Relaxed structures from a DFT study of the reaction O-H* + AlMe3 → O-AlMe2* + CH4 (first ligand exchange) on amorphous InGaZnO4 with 6.9 OH per nm²

They can include metastable forms and reference structures, such as a clean host or a free molecule. Learned potentials proposed many of the starting structures, and made any amorphous part.

A slab (AlC2Ga12H19In12O55Zn12), relaxed in r2SCAN+rVV10 with the first 49 atoms held:
113
Lattice="10.829 0 0 0.3179 10.7511 0 0 0 27.5" pbc="T T F"
H 6.159 1.301 6.038
H 9.985 6.903 6
O 6.706 1.677 6.732
H 1.832 8.44 6.737
O 10.09 6.826 6.95
O 8.868 9.608 7.05
H 6.772 5.285 7.134
O 2.513 8.651 7.381
H 3.297 10.146 7.561
Zn 3.717 7.121 7.902
Zn 6.086 3.032 8.03
O 6.423 4.947 7.963
O 2.601 5.678 8.016
In 7.698 0.346 8.124
Zn 0.766 6.134 8.088
Ga 9.493 8.29 8.071
O 3.888 10.652 8.162
O 5.386 7.717 8.442
O 4.489 2.702 9.114
O 0.259 7.92 9.051
O 1.716 3.176 9.243
Zn 1.709 9.127 9.236
Ga 4.83 9.322 9.173
O 7.258 2.042 9.269
In 2.622 1.39 9.402
H 9.552 5.044 9.396
O 10.501 5.272 9.447
O 8.415 7.617 9.45
O 6.345 10.305 9.376
In 3.377 4.463 9.578
In 6.727 6.307 9.645
O 9.246 10.39 9.787
O 0.994 0.127 9.881
O 3.435 8.628 10.243
In 5.629 1.426 10.6
O 8.09 4.944 10.619
O 4.987 5.459 10.582
Ga 10.218 0.599 10.681
O 9.913 2.411 10.734
Zn 8.079 2.971 10.749
In 10.23 7.105 10.838
In 7.68 9.351 10.783
In 0.573 3.853 10.89
O 3.678 0.929 11.12
O 2.184 5.177 11.183
Zn 4.381 7.154 11.381
O 6.286 7.765 11.385
O 6.467 2.804 11.964
Zn 2.419 8.978 11.968
O 0.563 8.505 11.887
O 6.578 0.072 11.975
O 1.526 2.294 12.072
O 10.388 5.541 12.206
Zn 5.675 4.572 12.29
Ga 8.67 4.981 12.433
O 9.957 0.335 12.524
O 8.761 8.323 12.458
Ga 2.89 1.194 12.868
O 3.313 7.33 12.915
Ga 7.104 7.549 13.078
Ga 10.281 9.332 13.1
O 8.904 3.293 13.178
In 2.321 5.451 13.25
O 7.173 5.721 13.209
O 3.031 10.115 13.338
In 10.763 2.164 13.429
In 6.531 1.256 13.601
O 4.26 4.614 13.653
O 4.446 1.655 13.885
O 6.012 8.476 14.219
Zn 4.096 8.632 14.178
O 0.977 4.049 14.343
O 1.643 1.387 14.492
O 1.159 6.644 14.709
Ga 4.716 3.249 14.767
O 10.799 9.628 14.849
O 6.591 2.946 15.011
Ga 8.385 3.36 14.974
O 7.442 0.037 15.064
H 1.711 7.282 15.215
Zn 1.88 10.341 15.216
O 9.734 2.144 15.436
O 9.094 5 15.418
Ga 0.157 5.267 15.515
O 8.411 7.926 15.529
Ga 7.045 9.183 15.59
O 2.838 8.676 15.709
Zn 9.24 0.336 15.753
In 1.458 2.64 16.134
O 3.6 3.227 16.272
Zn 10.258 8.434 16.279
Ga 8.433 6.357 16.493
H 3.226 8.648 16.591
H 3.726 3.968 16.876
O 1.394 0.73 17.015
O 10.278 6.65 17.03
O 0.791 4.379 17.055
O 6.111 9.035 17.133
O 9.95 10.052 17.373
O 7.024 5.943 17.49
H 0.676 0.487 17.614
H 5.933 9.867 17.579
H 2.754 6.694 17.689
H 6.535 6.749 17.704
H 9.297 10 18.076
Al 0.454 5.685 18.28
C 2.109 6.715 18.577
H 1.917 7.77 18.806
H 9.143 4.756 19.388
H 2.709 6.328 19.407
C 10.125 5.089 19.739
H 10.566 4.252 20.29
H 9.944 5.882 20.472
